Relaxed structures from a DFT study of a Si dangling bond (backed by two Si and one O) near the interface of HfO2/SiO2 on Si(001)

They can include metastable forms and reference structures, such as a clean host or a free molecule. Learned potentials proposed many of the starting structures, and made any amorphous part.

A reaction's end (H5Hf33O130Si122, charge +1), relaxed in r2SCAN:
290
Lattice="10.8885 0 0 0 10.8885 0 1.0762 -0.3654 37.9438" pbc="T T T"
O 2.855 2.738 0.127
O 8.318 8.12 0.183
Si 9.463 9.274 0.246
Si 4.036 3.861 0.268
Si 1.593 1.741 0.399
Si 2.006 7.053 0.359
Si 4.104 9.393 0.395
Si 7.515 1.805 0.549
Si 7.202 6.976 0.477
Si 9.185 3.586 0.584
Si 0.244 8.154 1.524
Si 2.827 0.058 1.592
Si 5.677 2.787 1.633
Si 8.487 0.027 1.696
Si 3.033 5.47 1.703
Si 5.634 8.203 1.722
Si 0.103 2.773 1.835
Si 8.31 5.391 1.778
Si 4.272 1.384 2.955
Si 9.786 6.801 2.978
Si 1.531 9.538 2.979
Si 7.035 9.581 3.026
Si 6.928 4.11 3.14
Si 1.563 4.166 3.051
Si 4.345 6.812 3.11
Si 9.785 1.303 3.176
Si 8.405 8.174 4.348
Si 5.63 0.034 4.363
Si 2.93 2.745 4.356
Si 8.349 2.713 4.422
Si 0.215 5.498 4.421
Si 2.913 8.197 4.367
Si 5.647 5.474 4.515
Si 0.258 10.844 4.474
Si 4.285 9.55 5.744
Si 1.607 1.38 5.769
Si 6.98 1.37 5.764
Si 4.251 4.089 5.783
Si 9.734 4.099 5.755
Si 7.059 6.844 5.786
Si 1.568 6.854 5.764
Si 9.735 9.506 5.777
Si 2.952 0.026 7.141
Si 8.36 0.003 7.096
Si 0.213 2.736 7.113
Si 5.636 2.737 7.121
Si 2.908 5.479 7.116
Si 8.393 5.457 7.144
Si 0.205 8.168 7.146
Si 5.662 8.198 7.118
Si 4.313 1.387 8.508
Si 9.715 1.369 8.458
Si 1.559 4.122 8.475
Si 7 4.09 8.481
Si 4.292 6.817 8.473
Si 9.743 6.815 8.52
Si 1.57 9.538 8.482
Si 7.025 9.553 8.489
Si 11.055 -0.01 9.813
Si 8.345 2.712 9.837
Si 2.951 2.792 9.821
Si 5.645 5.453 9.841
Si 2.952 8.19 9.84
Si 5.692 0.032 9.855
Si 11.096 5.451 9.87
Si 8.366 8.182 9.862
Si 1.561 1.387 11.063
Si 9.681 4.091 11.183
Si 1.585 6.83 11.2
Si 6.98 6.823 11.206
Si 4.35 9.546 11.188
Si 9.703 9.547 11.248
Si 7.023 1.365 11.276
Si 4.316 4.111 11.255
Si 2.962 0.094 12.397
Si 11.056 2.661 12.424
Si 5.668 2.733 12.646
Si 2.975 5.534 12.587
Si 8.317 5.455 12.559
Si 5.678 8.19 12.621
Si 11.116 8.193 12.558
Si 8.329 -0.034 12.684
Si 1.566 4.032 13.689
Si 1.666 9.618 13.75
Si 4.28 1.314 13.929
Si 9.782 1.327 13.921
Si 9.711 6.839 13.888
Si 6.992 4.12 14.031
Si 4.256 6.93 14.044
Si 6.996 9.495 14.149
Si 10.887 5.148 14.949
Si 2.632 2.514 15.077
Si 0.555 0.198 15.166
Si 8.703 2.954 15.18
Si 3.281 8.782 15.219
Si 5.094 10.408 15.248
Si 5.841 5.774 15.316
Si 8.227 7.849 15.439
O 1.56 1.405 15.627
O 9.82 4.095 15.656
O 7.068 6.758 15.78
H 0.755 5.787 16.11
O 3.052 3.341 16.417
O 8.2 2.184 16.535
H 5.369 -0.048 16.649
O 11.2 10.266 16.578
O 5.097 5.439 16.731
O 2.486 8.655 16.691
O 8.926 8.069 16.946
H 10.793 5.927 17.083
Si 1.309 9.403 17.538
O 6.481 3.581 17.858
O 10.216 5.937 17.93
Si 7.842 2.726 18.014
Si 2.63 3.367 17.974
O 1.085 3.956 18.115
Si 5.321 4.678 18.129
Si 9.787 7.612 18.223
O 11.236 8.286 18.24
O 9.21 3.52 18.498
O 2.712 1.893 18.589
O 3.841 4.221 18.649
Si 10.542 4.403 18.736
O 1.984 10.278 18.709
O 7.429 1.542 18.998
O 5.965 5.587 19.299
Si 2.09 0.769 19.56
O 9.013 7.664 19.636
O 0.588 1.303 19.908
O 6.676 10.078 19.981
O 10.693 4.819 20.248
Si 7.538 0.552 20.266
O 9.144 0.276 20.391
Si 6.389 5.206 20.823
O 2.949 0.58 20.901
Si 10.389 1.043 21.058
O 7.832 4.537 21.08
Si 9.206 7.989 21.247
Hf 5.993 8.823 21.333
O 5.285 4.172 21.441
O 6.397 6.683 21.513
O 10.394 8.951 21.527
O 7.108 1.197 21.668
O 3.251 5.762 21.662
O 4.142 8.236 21.846
O 10.029 2.435 21.88
Hf 9.69 4.462 21.896
O 7.873 8.593 22.048
O 9.323 6.59 22.099
O 1.549 7.698 22.147
O 2.861 3.144 22.176
Si 3.89 4.375 22.203
O 11.004 0.277 22.344
Si 3.017 7.194 22.365
O 5.381 10.297 22.588
Hf 3.163 1.043 22.821
O 11.294 4.819 23.15
Hf 0.692 9.234 23.118
O 2.574 9.956 23.29
Hf 7.577 6.664 23.355
Hf 6.585 0.858 23.56
O 4.917 1.977 23.598
O 1.58 1.815 23.725
O 6.475 5.03 23.818
O 3.838 4.617 23.855
O 8.863 4.87 23.943
Hf 10.434 1.534 23.985
O 8.413 1.999 24.006
O 3.354 7.226 24.038
O 5.879 7.642 24.032
Hf 4.43 9.212 24.144
Hf 1.846 3.832 24.185
Hf 10.433 6.042 24.748
O 11.464 7.833 24.654
O 10.636 10.597 24.739
O 8.736 7.464 24.796
O 6.217 10.16 24.903
O 3.713 0.346 25.045
Hf 7.495 3.615 25.023
Hf 5.039 5.937 24.988
O 11.002 3.08 25.263
O 1.384 5.489 25.468
O 6.59 1.683 25.557
Hf 4.547 2.208 25.741
O 2.719 3.01 25.898
O 5.584 4.021 25.92
Hf 2.157 7.325 26.017
O 3.716 8.782 26.036
O 6.702 6.276 26.316
O 3.76 6.034 26.506
O 8.596 9.776 26.528
O 9.792 5.998 26.614
Hf 6.81 -0.245 26.778
O 1.451 0.779 26.843
Hf 8.296 7.596 26.799
Hf 10.514 10.421 26.802
O 7.996 3.766 26.906
O 1.278 9.122 26.868
Hf 3.011 10.479 26.915
O 9.918 1.457 27.027
Hf 0.936 2.717 27.172
O 4.693 0.88 27.348
O 6.495 8.81 27.56
Hf 6.51 4.922 27.898
O 9.971 7.952 28.022
O 1.948 6.909 28.07
O 7.266 1.136 28.198
O 10.388 3.918 28.203
O 2.244 3.792 28.317
Hf 8.876 2.497 28.384
O 4.909 3.66 28.435
Hf 3.377 5.474 28.497
O 8.021 6.183 28.547
Hf 9.953 5.856 28.762
O 5.224 6.385 28.846
O 2.765 9.731 28.866
O 10.617 10.339 28.875
Hf 0.833 8.516 28.983
Hf 5.599 1.884 29.213
O 0.922 1.871 29.338
O 7.3 3.479 29.402
Hf 5.762 8.328 29.396
O 5.409 10.486 29.655
O 3.727 1.512 29.89
O 11.071 6.938 30.111
Hf 2.352 2.972 30.204
O 9.28 1.888 30.273
O 2.905 5.112 30.377
O 7.378 8.203 30.37
Hf 3.606 10.368 30.523
Hf 10.898 0.494 30.59
O 9.535 4.677 30.733
O 4.396 8.474 30.884
O 0.916 9.366 30.885
O 5.847 2.511 31.234
Hf 7.926 3.253 31.401
O 1.94 0.867 31.598
O 1.048 3.694 31.649
Si 7.707 8.405 31.94
Si 10.572 4.512 31.955
O 3.496 3.383 32.068
O 7.064 4.935 32.069
Hf 11.161 7.873 32.145
O 9.168 7.843 32.199
O 9.875 0.097 32.273
O 2.391 7.216 32.255
O 7.458 9.954 32.306
Si 4.826 2.602 32.51
Hf 2.512 5.19 32.463
O 7.801 1.709 32.621
O 11.232 5.82 32.621
O 3.2 9.842 32.691
O 6.493 7.594 32.755
Si 8.401 0.249 32.919
O 4.255 1.116 32.872
O 4.715 5.947 32.941
Si 2.739 0.48 32.989
Hf 4.049 7.957 32.962
O 9.745 3.6 33.053
Si 6.366 5.941 33.09
O 5.436 3.317 33.841
O 11.189 8.727 33.928
O 1.915 0.783 34.307
O 2.427 5.203 34.421
O 8.253 0.069 34.541
O 7.176 5.837 34.502
Si 9.97 3.444 34.717
O 3.404 7.621 34.813
O 11.496 2.888 35.054
O 8.774 2.517 35.244
O 9.247 7.472 35.233
O 3.477 2.544 35.317
O 9.629 4.919 35.269
Si 1.944 1.964 35.432
Si 5.104 2.8 35.369
Si 2.429 6.457 35.439
Si 10.743 8.144 35.358
O 6.187 1.571 35.517
Si 8.476 6.064 35.464
Si 7.801 1.246 35.551
O 11.81 6.986 35.727
O 5.432 3.812 36.608
O 10.797 9.232 36.594
O 1.851 1.277 36.898
O 2.859 5.889 36.902
O 7.857 5.997 36.965
O 8.151 0.787 37.05
H 5.829 9.6 37.129
H 10.749 3.646 37.2
O 4.097 7.892 37.866

A reaction's end (H5Hf33O130Si122, charge +1), relaxed in r2SCAN:
290
Lattice="10.8885 0 0 0 10.8885 0 1.0762 -0.3654 37.9438" pbc="T T T"
O 2.854 2.735 0.145
O 8.316 8.119 0.198
Si 9.464 9.271 0.244
Si 4.036 3.858 0.269
Si 1.59 1.738 0.401
Si 2.006 7.049 0.354
Si 4.104 9.393 0.401
Si 7.515 1.802 0.545
Si 7.201 6.972 0.478
Si 9.184 3.584 0.588
Si 0.244 8.148 1.524
Si 2.825 0.056 1.598
Si 5.677 2.782 1.635
Si 8.486 0.024 1.696
Si 3.03 5.467 1.704
Si 5.633 8.198 1.727
Si 0.1 2.769 1.842
Si 8.308 5.387 1.784
Si 4.272 1.381 2.959
Si 9.786 6.798 2.983
Si 1.528 9.533 2.982
Si 7.035 9.578 3.029
Si 6.925 4.104 3.144
Si 1.562 4.164 3.056
Si 4.341 6.808 3.114
Si 9.781 1.298 3.18
Si 5.628 0.03 4.37
Si 2.928 2.742 4.361
Si 8.345 2.707 4.427
Si 0.214 5.494 4.431
Si 2.91 8.193 4.372
Si 8.403 8.17 4.353
Si 5.642 5.469 4.519
Si 0.254 10.838 4.478
Si 1.603 1.375 5.772
Si 6.977 1.365 5.774
Si 4.248 4.084 5.79
Si 9.729 4.093 5.76
Si 7.056 6.839 5.789
Si 1.569 6.852 5.776
Si 4.282 9.546 5.75
Si 9.732 9.501 5.783
Si 2.947 0.022 7.147
Si 8.358 -0.004 7.106
Si 0.207 2.728 7.117
Si 5.631 2.733 7.131
Si 8.387 5.449 7.15
Si 2.91 5.474 7.128
Si 5.659 8.192 7.124
Si 0.202 8.166 7.157
Si 4.305 1.383 8.516
Si 9.711 1.363 8.468
Si 1.55 4.117 8.478
Si 6.994 4.085 8.493
Si 4.297 6.813 8.488
Si 9.739 6.805 8.523
Si 1.567 9.539 8.496
Si 7.021 9.545 8.496
Si 11.049 -0.01 9.832
Si 8.338 2.703 9.848
Si 2.939 2.791 9.826
Si 2.95 8.185 9.85
Si 5.683 0.024 9.858
Si 5.649 5.448 9.867
Si 11.089 5.442 9.878
Si 8.365 8.169 9.866
Si 1.561 1.391 11.084
Si 9.678 4.079 11.195
Si 1.579 6.82 11.206
Si 6.996 6.82 11.236
Si 4.351 9.536 11.196
Si 7.013 1.354 11.281
Si 4.296 4.111 11.263
Si 9.698 9.529 11.252
Si 2.96 0.083 12.403
Si 11.031 2.648 12.456
Si 5.646 2.727 12.637
Si 8.325 5.423 12.602
Si 2.97 5.547 12.607
Si 5.678 8.187 12.637
Si 11.128 8.189 12.567
Si 8.314 -0.062 12.678
Si 1.584 4.026 13.726
Si 1.663 9.62 13.762
Si 4.271 1.308 13.928
Si 9.757 1.283 13.928
Si 9.695 6.907 13.942
Si 6.945 4.105 14.042
Si 4.25 6.945 14.062
Si 6.987 9.491 14.168
Si 10.718 5.04 14.784
Si 2.633 2.482 15.107
Si 0.535 0.177 15.188
Si 8.599 2.856 15.169
Si 3.281 8.803 15.238
Si 5.817 5.773 15.338
Si 5.094 10.422 15.26
Si 8.196 7.869 15.508
O 1.535 1.396 15.625
O 9.74 4.027 15.57
O 7.056 6.746 15.781
H 2.208 5.806 16.267
O 3.079 3.307 16.423
O 8.129 2.114 16.533
O 11.182 10.251 16.587
H 5.369 -0.025 16.657
O 5.062 5.446 16.738
H 1.89 6.342 16.676
O 2.504 8.707 16.704
O 8.909 8.109 16.963
Si 1.284 9.386 17.566
O 6.45 3.573 17.81
O 10.109 5.913 17.862
Si 7.819 2.728 18.011
Si 2.588 3.371 17.975
O 1.054 3.952 18.032
Si 5.294 4.662 18.131
Si 9.811 7.486 18.182
O 11.244 8.234 18.21
O 9.198 3.508 18.417
O 2.687 1.891 18.578
O 3.809 4.221 18.646
Si 10.496 4.499 18.606
O 1.95 10.275 18.727
O 7.391 1.57 19.019
O 5.958 5.564 19.291
Si 2.072 0.775 19.565
O 9.034 7.677 19.61
O 0.577 1.313 19.911
O 6.663 10.092 19.981
O 10.691 4.772 20.168
Si 7.526 0.564 20.271
O 9.132 0.295 20.384
Si 6.396 5.198 20.816
O 2.945 0.59 20.897
Si 10.377 1.055 21.057
O 7.841 4.54 21.067
Si 9.219 7.99 21.206
Hf 6.002 8.824 21.33
O 5.291 4.165 21.436
O 6.394 6.677 21.497
O 10.396 8.96 21.523
O 7.103 1.204 21.678
O 3.262 5.766 21.655
Hf 9.729 4.484 21.825
O 4.147 8.242 21.845
O 10.023 2.442 21.891
O 7.882 8.583 22.024
O 9.341 6.593 22.076
O 1.554 7.701 22.14
O 2.864 3.149 22.172
Si 3.897 4.377 22.198
O 10.997 0.284 22.339
Si 3.021 7.197 22.357
O 5.386 10.298 22.587
Hf 3.163 1.046 22.819
O 11.303 4.825 23.128
Hf 0.69 9.239 23.107
Hf 7.593 6.657 23.327
O 2.576 9.962 23.285
Hf 6.583 0.859 23.566
O 4.917 1.982 23.6
O 1.582 1.819 23.721
O 3.843 4.621 23.85
O 6.478 5.033 23.808
O 8.868 4.874 23.931
Hf 10.43 1.546 23.97
O 8.409 1.995 24.013
O 3.357 7.228 24.032
O 5.887 7.642 24.014
Hf 4.434 9.21 24.133
Hf 1.849 3.837 24.171
O 11.464 7.837 24.644
Hf 10.433 6.041 24.729
O 10.638 10.607 24.733
O 8.736 7.465 24.781
O 6.216 10.157 24.905
O 3.714 0.352 25.044
Hf 7.506 3.624 25.008
Hf 5.047 5.945 24.976
O 11.003 3.09 25.253
O 1.385 5.492 25.455
O 6.588 1.683 25.562
Hf 4.55 2.217 25.739
O 2.719 3.018 25.891
O 5.592 4.03 25.914
Hf 2.156 7.328 26.003
O 3.717 8.784 26.028
O 6.702 6.285 26.312
O 3.762 6.038 26.497
O 8.6 9.779 26.521
O 9.794 6.004 26.601
Hf 6.814 -0.241 26.773
O 1.454 0.785 26.842
Hf 8.3 7.597 26.782
Hf 10.519 10.428 26.788
O 7.999 3.769 26.899
O 1.279 9.127 26.861
Hf 3.015 10.483 26.903
O 9.923 1.464 27.024
Hf 0.937 2.724 27.156
O 4.692 0.886 27.349
O 6.499 8.814 27.559
Hf 6.51 4.924 27.884
O 9.974 7.953 28.015
O 1.942 6.909 28.061
O 7.269 1.138 28.198
O 10.39 3.922 28.198
O 2.244 3.795 28.312
Hf 8.876 2.503 28.375
O 4.909 3.659 28.425
Hf 3.375 5.479 28.483
O 8.023 6.182 28.538
Hf 9.955 5.863 28.747
O 5.223 6.387 28.841
O 2.769 9.728 28.859
O 10.619 10.342 28.869
Hf 0.834 8.52 28.972
Hf 5.599 1.885 29.205
O 0.923 1.875 29.34
O 7.298 3.481 29.398
Hf 5.764 8.328 29.389
O 5.407 10.485 29.652
O 3.728 1.513 29.894
O 11.068 6.945 30.108
Hf 2.354 2.975 30.197
O 9.278 1.891 30.269
O 2.907 5.118 30.371
O 7.378 8.203 30.369
Hf 3.603 10.367 30.514
Hf 10.898 0.498 30.581
O 9.535 4.676 30.735
O 4.399 8.474 30.884
O 0.923 9.37 30.879
O 5.849 2.511 31.234
Hf 7.927 3.255 31.39
O 1.941 0.869 31.6
O 1.053 3.699 31.646
Si 7.708 8.41 31.937
Si 10.575 4.515 31.952
O 3.5 3.389 32.065
O 7.07 4.935 32.073
Hf 11.161 7.876 32.132
O 9.17 7.851 32.202
O 9.878 0.098 32.27
O 2.392 7.221 32.253
O 7.458 9.96 32.304
Si 4.828 2.606 32.507
Hf 2.513 5.194 32.451
O 7.807 1.716 32.624
O 11.233 5.824 32.617
O 3.206 9.845 32.693
O 6.498 7.598 32.757
Si 8.405 0.253 32.913
O 4.256 1.125 32.884
O 4.719 5.951 32.94
Si 2.742 0.483 32.987
Hf 4.052 7.961 32.953
O 9.757 3.602 33.058
Si 6.369 5.944 33.088
O 5.436 3.322 33.843
O 11.194 8.723 33.927
O 1.92 0.784 34.31
O 2.429 5.203 34.415
O 8.258 0.071 34.538
O 7.178 5.839 34.505
Si 9.976 3.445 34.717
O 3.409 7.623 34.813
O 11.5 2.889 35.067
O 9.251 7.471 35.243
O 3.48 2.543 35.332
O 8.782 2.518 35.253
O 9.632 4.918 35.278
Si 1.948 1.963 35.432
Si 5.107 2.801 35.366
Si 2.435 6.458 35.43
Si 10.749 8.14 35.353
Si 7.806 1.248 35.546
O 6.193 1.575 35.52
Si 8.478 6.063 35.463
O 11.818 6.987 35.735
O 5.433 3.808 36.614
O 10.798 9.227 36.597
O 1.852 1.276 36.902
O 2.865 5.888 36.898
O 8.152 0.785 37.05
O 7.859 5.995 36.968
H 5.832 9.602 37.139
H 10.756 3.651 37.209
O 4.097 7.892 37.876

A reaction's end (H5Hf33O130Si122, charge +1), relaxed in r2SCAN:
290
Lattice="10.8885 0 0 0 10.8885 0 1.0762 -0.3654 37.9438" pbc="T T T"
O 2.862 2.736 0.126
O 8.324 8.118 0.183
Si 9.468 9.273 0.247
Si 4.041 3.861 0.268
Si 1.598 1.74 0.399
Si 2.011 7.052 0.359
Si 4.109 9.393 0.394
Si 7.52 1.804 0.549
Si 7.207 6.975 0.478
Si 9.19 3.585 0.583
Si 0.25 8.152 1.525
Si 2.833 0.057 1.592
Si 5.682 2.786 1.633
Si 8.492 0.026 1.696
Si 3.038 5.468 1.703
Si 5.639 8.202 1.722
Si 0.108 2.772 1.834
Si 8.316 5.389 1.778
Si 4.278 1.383 2.955
Si 9.792 6.8 2.978
Si 1.538 9.537 2.979
Si 7.04 9.579 3.026
Si 6.934 4.108 3.14
Si 1.568 4.164 3.051
Si 4.351 6.811 3.109
Si 9.791 1.301 3.175
Si 8.41 8.173 4.348
Si 5.635 0.033 4.364
Si 2.935 2.744 4.356
Si 8.356 2.711 4.421
Si 0.222 5.495 4.422
Si 2.92 8.195 4.367
Si 5.653 5.473 4.515
Si 0.264 10.843 4.474
Si 4.292 9.548 5.744
Si 1.613 1.379 5.769
Si 6.987 1.368 5.764
Si 4.257 4.087 5.782
Si 9.74 4.097 5.756
Si 7.065 6.843 5.785
Si 1.575 6.851 5.764
Si 9.741 9.504 5.776
Si 2.957 0.024 7.14
Si 8.367 0.001 7.096
Si 0.219 2.734 7.114
Si 5.642 2.736 7.119
Si 2.917 5.478 7.117
Si 8.398 5.455 7.144
Si 0.21 8.164 7.143
Si 5.668 8.196 7.119
Si 4.32 1.385 8.505
Si 9.721 1.367 8.459
Si 1.566 4.121 8.474
Si 7.003 4.089 8.479
Si 4.301 6.815 8.477
Si 9.749 6.812 8.518
Si 1.575 9.533 8.479
Si 7.033 9.551 8.489
Si 11.06 -0.02 9.811
Si 8.349 2.713 9.835
Si 2.959 2.79 9.818
Si 5.656 5.451 9.849
Si 2.955 8.187 9.839
Si 5.697 0.031 9.852
Si 11.102 5.449 9.868
Si 8.372 8.178 9.863
Si 1.569 1.38 11.052
Si 9.686 4.091 11.18
Si 1.588 6.828 11.202
Si 6.996 6.82 11.217
Si 4.357 9.542 11.182
Si 7.029 1.364 11.272
Si 4.321 4.109 11.256
Si 9.709 9.538 11.251
Si 2.971 0.09 12.39
Si 11.057 2.648 12.405
Si 5.679 2.735 12.646
Si 2.974 5.527 12.588
Si 8.345 5.461 12.576
Si 5.68 8.188 12.619
Si 11.121 8.186 12.568
Si 8.328 -0.04 12.678
Si 1.539 4.033 13.672
Si 1.675 9.619 13.745
Si 4.288 1.312 13.923
Si 9.786 1.32 13.907
Si 9.728 6.848 13.931
Si 7.007 4.123 14.03
Si 4.253 6.93 14.042
Si 6.995 9.493 14.144
Si 2.619 2.507 15.036
Si 10.897 5.146 14.992
Si 0.555 0.194 15.158
Si 8.712 2.943 15.172
Si 3.277 8.782 15.225
Si 5.094 10.406 15.247
Si 5.849 5.78 15.303
Si 8.224 7.87 15.458
O 1.558 1.408 15.626
O 9.839 4.062 15.673
O 7.065 6.767 15.775
H 0.821 5.718 16.141
O 3.039 3.352 16.391
O 8.185 2.151 16.509
H 5.372 -0.045 16.647
O 11.187 10.259 16.56
O 5.1 5.436 16.721
O 2.477 8.653 16.692
O 8.889 8.143 16.948
H 1.066 4.762 17.119
Si 1.274 9.377 17.53
O 6.456 3.539 17.831
Si 2.682 3.374 17.945
O 1.068 4.169 17.941
Si 7.818 2.683 17.986
O 9.974 5.957 18.008
Si 5.351 4.678 18.111
Si 9.748 7.573 18.202
O 11.212 8.257 18.219
O 9.177 3.477 18.48
O 2.549 1.958 18.611
O 3.859 4.219 18.64
Si 10.348 4.556 18.705
O 1.95 10.292 18.683
O 7.41 1.503 18.974
O 5.996 5.569 19.285
Si 2.007 0.759 19.566
O 8.975 7.793 19.627
O 11.391 1.264 19.911
O 6.623 10.084 20
O 10.757 4.681 20.221
Si 7.483 0.557 20.279
O 9.077 0.268 20.467
Si 6.409 5.197 20.818
O 2.901 0.601 20.884
Si 10.338 1.036 21.096
O 7.853 4.529 21.061
Si 9.19 8.023 21.23
Hf 5.983 8.812 21.347
O 5.292 4.174 21.432
O 6.402 6.675 21.501
O 10.384 8.962 21.566
O 7.028 1.245 21.654
O 3.252 5.762 21.661
O 4.13 8.234 21.841
O 10.01 2.436 21.918
Hf 9.717 4.47 21.885
O 9.312 6.593 22.047
O 7.862 8.601 22.07
O 2.868 3.147 22.172
Si 3.898 4.377 22.201
O 1.539 7.692 22.162
O 10.992 0.283 22.369
Si 3.009 7.192 22.369
O 5.362 10.301 22.593
Hf 3.154 1.043 22.814
O 11.31 4.833 23.142
Hf 0.686 9.234 23.137
Hf 7.592 6.669 23.343
O 2.573 9.961 23.287
Hf 6.57 0.862 23.557
O 4.901 1.98 23.605
O 1.582 1.82 23.728
O 6.486 5.036 23.812
O 3.846 4.62 23.852
O 8.876 4.868 23.929
Hf 10.431 1.536 24.007
O 8.406 1.982 24.012
O 3.356 7.228 24.041
O 5.882 7.646 24.016
Hf 4.425 9.216 24.149
Hf 1.854 3.835 24.183
O 11.466 7.828 24.67
Hf 10.44 6.034 24.757
O 8.746 7.457 24.792
O 10.647 10.593 24.753
O 6.213 10.16 24.903
Hf 7.498 3.614 25.015
Hf 5.048 5.942 24.983
O 3.708 0.346 25.053
O 11.004 3.096 25.263
O 1.393 5.486 25.472
O 6.583 1.685 25.555
Hf 4.546 2.21 25.746
O 2.719 3.016 25.898
O 5.59 4.026 25.912
Hf 2.163 7.323 26.023
O 3.72 8.782 26.043
O 6.706 6.281 26.313
O 3.77 6.034 26.505
O 8.599 9.774 26.526
O 9.795 5.996 26.619
Hf 6.812 -0.246 26.775
O 1.453 0.783 26.85
Hf 8.302 7.596 26.797
Hf 10.517 10.419 26.81
O 8.001 3.766 26.898
O 1.283 9.124 26.876
Hf 3.013 10.48 26.92
O 9.92 1.459 27.017
Hf 0.94 2.721 27.173
O 4.696 0.879 27.352
O 6.5 8.81 27.56
Hf 6.514 4.922 27.89
O 9.976 7.954 28.022
O 1.956 6.91 28.075
O 7.27 1.136 28.194
O 10.39 3.918 28.204
O 2.248 3.792 28.319
Hf 8.878 2.497 28.381
O 4.914 3.657 28.424
Hf 3.383 5.473 28.496
O 8.023 6.185 28.544
Hf 9.954 5.856 28.766
O 5.231 6.383 28.846
O 2.768 9.732 28.873
O 10.618 10.34 28.881
Hf 0.837 8.516 28.987
Hf 5.603 1.883 29.21
O 0.923 1.873 29.34
O 7.304 3.48 29.397
Hf 5.768 8.326 29.396
O 5.417 10.487 29.655
O 3.731 1.512 29.89
O 11.075 6.938 30.112
Hf 2.355 2.971 30.206
O 9.28 1.889 30.27
O 2.915 5.109 30.378
O 7.383 8.201 30.37
Hf 3.615 10.37 30.525
Hf 10.901 0.496 30.594
O 9.538 4.679 30.733
O 4.403 8.474 30.885
O 0.914 9.367 30.889
O 5.849 2.515 31.231
Hf 7.929 3.254 31.398
O 1.945 0.867 31.598
O 1.051 3.696 31.649
Si 7.711 8.406 31.941
Si 10.575 4.513 31.956
O 3.498 3.381 32.071
O 7.069 4.936 32.068
Hf 11.164 7.873 32.148
O 9.172 7.844 32.201
O 9.878 0.102 32.276
O 2.395 7.216 32.254
O 7.462 9.955 32.304
Si 4.83 2.602 32.51
Hf 2.515 5.189 32.463
O 7.801 1.71 32.619
O 11.235 5.82 32.623
O 3.204 9.841 32.691
O 6.497 7.594 32.756
Si 8.402 0.251 32.918
O 4.261 1.114 32.868
O 4.72 5.947 32.941
Si 2.744 0.48 32.989
Hf 4.053 7.956 32.962
O 9.749 3.599 33.052
Si 6.37 5.941 33.09
O 5.441 3.317 33.84
O 11.194 8.728 33.93
O 1.921 0.782 34.307
O 2.432 5.203 34.42
O 8.253 0.07 34.54
O 7.181 5.836 34.502
Si 9.974 3.443 34.717
O 3.408 7.621 34.813
O 11.5 2.887 35.053
O 8.778 2.516 35.244
O 9.252 7.471 35.234
O 3.481 2.544 35.316
O 9.634 4.918 35.269
Si 1.949 1.964 35.431
Si 5.108 2.801 35.369
Si 2.434 6.457 35.44
Si 10.748 8.143 35.359
O 6.19 1.571 35.518
Si 8.481 6.063 35.464
Si 7.804 1.246 35.552
O 11.815 6.985 35.726
O 5.436 3.812 36.608
O 10.802 9.231 36.596
O 1.857 1.277 36.897
O 2.864 5.889 36.902
O 7.862 5.995 36.965
O 8.156 0.786 37.05
H 5.834 9.6 37.128
H 10.754 3.644 37.199
O 4.103 7.891 37.865
